Relaxed crystal structures

Pb2Mn2O5 (Pnma), relaxed in r2SCAN+U:
{"group": "Pnma", "cell": {"a": 5.837, "b": 3.79, "c": 21.794}, "sites": [["Pb", "4c", 0.0755, 0.25, 0.0707], ["Pb", "4c", 0.1449, 0.25, 0.3112], ["Mn", "4c", 0.4307, 0.25, 0.9501], ["Mn", "4c", 0.3965, 0.25, 0.6856], ["O", "4c", 0.0601, 0.25, 0.1762], ["O", "4c", 0.1018, 0.25, 0.4714], ["O", "4c", 0.1943, 0.25, 0.8934], ["O", "4c", 0.2013, 0.25, 0.6123], ["O", "4c", 0.1554, 0.25, 0.7573]]}

MnScO3 (P63cm), relaxed in HSE06:
{"group": "P6_3cm", "cell": {"a": 5.83, "c": 11.125}, "sites": [["Sc", "2a", 0, 0, 0.275], ["Sc", "4b", "1/3", "2/3", 0.2298], ["Mn", "6c", 0.3333, 0, -0.0002], ["O", "6c", 0.3031, 0, 0.1675], ["O", "6c", 0.6354, 0, 0.333], ["O", "2a", 0, 0, 0.4688], ["O", "4b", "1/3", "2/3", 0.0252]]}

Ca2MnFeO5 (Ima2), relaxed in r2SCAN+U:
{"group": "Ima2", "cell": {"a": 15.368, "b": 5.451, "c": 5.274}, "sites": [["Ca", "8c", 0.1098, 0.0227, 0.49], ["Mn", "4a", 0, 0, 0.0011], ["Fe", "4b", 0.25, 0.9377, 0.9524], ["O", "8c", 0.9871, 0.2532, 0.2502], ["O", "8c", 0.1423, 0.0668, 0.0327], ["O", "4b", 0.25, 0.8874, 0.5919]]}

CaMnTi2O6 (P42mc), relaxed in r2SCAN+U:
{"group": "P4_2mc", "cell": {"a": 7.526, "c": 7.628}, "sites": [["Ca", "2a", 0, 0, 0.04], ["Ca", "2b", 0.5, 0.5, 0.9876], ["Mn", "2c", 0, 0.5, 0.068], ["Mn", "2c", 0, 0.5, 0.51], ["Ti", "8f", 0.2549, 0.2426, 0.2725], ["O", "4d", 0.2908, 0, 0.1899], ["O", "4d", 0.1948, 0, 0.7937], ["O", "4e", 0.2023, 0.5, 0.3189], ["O", "4e", 0.3057, 0.5, 0.7247], ["O", "8f", 0.1975, 0.3025, 0.0083]]}

CaMnTc2O6 (P42/nmc), relaxed in r2SCAN+U:
{"group": "P4_2/nmc", "origin": 2, "cell": {"a": 7.653, "c": 7.665}, "sites": [["Ca", "4d", 0.25, 0.25, 0.2198], ["Mn", "2a", 0.75, 0.25, 0.75], ["Mn", "2b", 0.75, 0.25, 0.25], ["Tc", "8e", 0, 0, 0], ["O", "8f", 0.0561, 0.9439, 0.25], ["O", "8g", 0.25, 0.0599, 0.9616], ["O", "8g", 0.25, 0.5457, 0.5711]]}

SrMnTc2O6 (R3), relaxed in r2SCAN+U:
{"group": "R3", "cell": {"a": 5.473, "c": 13.614}, "sites": [["Sr", "3a", 0, 0, 0.762], ["Mn", "3a", 0, 0, 0.2852], ["Tc", "3a", 0, 0, 0.0071], ["Tc", "3a", 0, 0, 0.5078], ["O", "9b", 0.3898, -0.0013, 0.256], ["O", "9b", 0.5678, 0.0093, 0.7515]]}

SrMnTc2O6 (Pmc21), relaxed in r2SCAN+U:
{"group": "Pmc2_1", "cell": {"a": 7.805, "b": 5.423, "c": 5.487}, "sites": [["Mn", "2a", 0, 0.7483, 0.055], ["Sr", "2b", 0.5, 0.7603, 0.9711], ["Tc", "4c", 0.2417, 0.7518, 0.5103], ["O", "2a", 0, 0.8629, 0.4574], ["O", "2b", 0.5, 0.6829, 0.5196], ["O", "4c", 0.1894, 0.44, 0.3196], ["O", "4c", 0.2827, 0.0453, 0.7172]]}

CaMnTc2O6 (R3), relaxed in r2SCAN+U:
{"group": "R3", "cell": {"a": 5.404, "c": 13.558}, "sites": [["Ca", "3a", 0, 0, 0.775], ["Mn", "3a", 0, 0, 0.2846], ["Tc", "3a", 0, 0, 0.0056], ["Tc", "3a", 0, 0, 0.5059], ["O", "9b", 0.3876, 0.0055, 0.251], ["O", "9b", 0.5936, 0.0102, 0.749]]}

CaMnTc2O6 (R3), relaxed in HSE06:
{"group": "R3", "cell": {"a": 5.384, "c": 13.553}, "sites": [["Ca", "3a", 0, 0, 0.775], ["Mn", "3a", 0, 0, 0.2858], ["Tc", "3a", 0, 0, 0.0059], ["Tc", "3a", 0, 0, 0.5065], ["O", "9b", 0.3894, 0.0052, 0.2518], ["O", "9b", 0.5924, 0.0104, 0.7495]]}

SrMnTc2O6 (Pmn21), relaxed in r2SCAN+U:
{"group": "Pmn2_1", "cell": {"a": 7.717, "b": 5.555, "c": 5.426}, "sites": [["Mn", "2a", 0, 0.795, 0.995], ["Sr", "2a", 0, 0.2866, 0.5251], ["Tc", "4b", 0.2501, 0.2481, 0.0172], ["O", "2a", 0, 0.211, 0.0915], ["O", "2a", 0, 0.734, 0.3913], ["O", "4b", 0.1994, 0.02, 0.7453], ["O", "4b", 0.1945, 0.55, 0.822]]}
